Relaxed structures: PtSSe on HfNBr

In the stack, the two sheets are strained by up to about 3% to share a cell.

The stack (Br14Hf14N14Pt7S7Se7), relaxed in r2SCAN+rVV10:
63
Lattice="9.5371 0 0 4.7685 8.2593 0 0 0 26.6311" pbc="T T F"
Br 2.044 0.394 7
Br 8.174 1.573 7
Br 4.769 2.753 7
Br 10.899 3.933 7
Br 7.493 5.113 7
Br 4.088 6.292 7
Br 10.219 7.473 7
Hf 0 0 8.971
Hf 6.131 1.18 8.971
Hf 2.725 2.36 8.971
Hf 8.856 3.54 8.971
Hf 5.45 4.72 8.971
Hf 11.581 5.899 8.971
Hf 8.175 7.079 8.971
N 4.087 0.787 9.402
N 10.218 1.966 9.403
N 6.813 3.146 9.402
N 3.406 4.326 9.402
N 9.537 5.506 9.402
N 6.131 6.687 9.403
N 12.262 7.866 9.403
N 0 0 11.126
N 6.131 1.18 11.124
N 2.724 2.36 11.125
N 8.856 3.541 11.124
N 5.45 4.719 11.125
N 11.58 5.898 11.124
N 8.176 7.079 11.125
Hf 4.087 0.787 11.553
Hf 10.218 1.967 11.554
Hf 6.812 3.146 11.553
Hf 3.406 4.326 11.554
Hf 9.537 5.506 11.554
Hf 6.132 6.686 11.555
Hf 12.262 7.865 11.554
Br 2.045 0.389 13.529
Br 8.176 1.578 13.525
Br 4.765 2.751 13.517
Br 10.898 3.931 13.532
Br 7.491 5.116 13.53
Br 4.086 6.293 13.531
Br 10.224 7.472 13.525
Se 8.488 4.102 17.05
Se 11.89 5.283 17.049
Se 5.763 6.462 17.049
Se 7.801 0.559 17.055
Se 1.671 1.748 17.052
Se 5.081 2.924 17.063
Se 9.161 7.643 17.054
Pt 0.31 0.169 18.405
Pt 3.715 1.351 18.409
Pt 7.123 2.53 18.409
Pt 10.528 3.71 18.408
Pt 4.397 4.891 18.407
Pt 7.803 6.069 18.406
Pt 11.208 7.248 18.407
S 5.76 0.957 19.633
S 9.167 2.136 19.632
S 3.034 3.318 19.633
S 6.441 4.497 19.632
S 9.846 5.676 19.632
S 13.253 6.857 19.63
S 7.122 8.035 19.632
